Relaxed point defects in PuZr2N6Li6 (P-31m)

Each is one defect in a periodic cell, named by the atoms that it adds and removes. Nearby atoms may have rearranged, and its site needn't be the most stable one. Unless it was free, the lattice is the bulk crystal's, which may come from another functional.

One N vacancy (Li48N47Pu8Zr16, net moment 1 μB), relaxed in r2SCAN:
119
Lattice="-5.792 10.0321 -0.0176 11.6214 0.0216 0.0088 26.1307 -4.9587 -10.8479" pbc="T T T"
Pu 23.243 0.044 -10.852
Pu 26.125 5.073 -10.855
Zr 31.952 -1.574 -10.824
Pu 29.067 0.083 -10.846
Zr 26.118 1.746 -10.832
Zr 31.948 1.76 -10.839
Zr 23.233 3.417 -10.848
N 30.966 -3.249 -9.63
N 22.225 -1.662 -9.638
N 28.039 -1.645 -9.636
N 25.229 0.072 -9.638
N 31.034 0.066 -9.619
N 22.252 1.759 -9.638
N 28.062 1.762 -9.639
N 19.321 3.33 -9.629
N 25.157 3.361 -9.628
N 22.357 5.084 -9.629
N 28.136 5.099 -9.645
Li 21.32 -3.282 -8.762
Li 27.084 0.046 -8.762
Li 18.399 1.733 -8.75
Li 21.308 3.395 -8.756
Li 24.201 5.083 -8.75
Li 27.243 -3.273 -8.701
Li 24.187 -1.592 -8.75
Li 30.005 -1.632 -8.737
Li 21.289 0.05 -8.746
Li 24.213 1.739 -8.746
Li 27.142 3.403 -8.746
Li 18.323 4.953 -8.718
Li 19.365 -3.287 -7.526
Li 25.166 -3.288 -7.46
Li 22.254 -1.645 -7.521
Li 28.056 -1.593 -7.505
Li 19.379 0.042 -7.527
Li 25.2 0.055 -7.521
Li 16.444 1.715 -7.535
Li 22.264 1.739 -7.527
Li 19.387 3.36 -7.522
Li 25.176 3.389 -7.527
Li 22.298 5.041 -7.522
Li 16.461 5.089 -7.522
N 12.542 5.044 -6.652
N 15.53 6.775 -6.652
N 18.405 -1.662 -6.632
N 24.221 -1.651 -6.63
N 15.439 0.035 -6.643
N 21.248 0.04 -6.638
N 18.433 1.758 -6.643
N 24.243 1.769 -6.638
N 15.517 3.359 -6.64
N 21.328 3.36 -6.633
N 18.35 5.056 -6.645
N 21.348 6.787 -6.645
Zr 14.534 -1.632 -5.412
Zr 20.344 -1.624 -5.414
Pu 11.62 0.025 -5.426
Pu 17.429 0.04 -5.419
Zr 14.515 1.699 -5.423
Zr 20.327 1.705 -5.422
Zr 11.641 3.378 -5.43
Zr 17.451 3.395 -5.439
Pu 8.725 5.039 -5.427
Pu 14.531 5.055 -5.428
Zr 11.614 6.714 -5.448
Zr 17.426 6.726 -5.421
N 10.614 -1.694 -4.201
N 16.425 -1.683 -4.196
N 13.611 0.037 -4.201
N 19.414 0.041 -4.201
N 10.639 1.723 -4.216
N 16.453 1.74 -4.21
N 7.726 3.323 -4.208
N 13.537 3.337 -4.21
N 10.71 5.046 -4.208
N 16.525 5.063 -4.205
N 7.74 6.745 -4.221
N 13.547 6.75 -4.218
Li 9.656 0.02 -3.321
Li 15.483 0.034 -3.313
Li 6.797 1.703 -3.336
Li 12.606 1.723 -3.321
Li 9.705 3.34 -3.319
Li 15.541 3.38 -3.332
Li 12.578 5.041 -3.336
Li 6.766 5.05 -3.335
Li 3.888 6.716 -3.331
Li 9.694 6.741 -3.335
Li 6.802 8.369 -3.326
Li 12.583 8.36 -3.341
Li 7.726 -0.032 -2.128
Li 13.575 0.026 -2.095
Li 4.839 1.709 -2.102
Li 10.656 1.693 -2.099
Li 7.714 3.381 -2.122
Li 13.616 3.368 -2.128
Li 4.877 5.042 -2.099
Li 10.666 5.085 -2.122
Li 1.929 6.717 -2.111
Li 7.754 6.721 -2.094
Li 4.849 8.365 -2.113
Li 10.646 8.373 -2.099
N 3.821 0.006 -1.221
N 9.584 0.012 -1.235
N 6.817 1.733 -1.235
N 12.648 1.781 -1.235
N 3.908 3.346 -1.216
N 9.732 3.293 -1.181
N 0.92 5.017 -1.244
N 6.743 5.028 -1.221
N 3.913 6.748 -1.229
N 9.725 6.749 -1.221
N 0.977 8.342 -1.225
N 6.815 8.346 -1.214
Zr 8.612 1.651 -0.104
Zr 0.093 3.421 -0.113
Pu 11.62 0.025 0.001
Zr 2.891 1.671 -0.009
Zr 2.937 8.386 -0.018
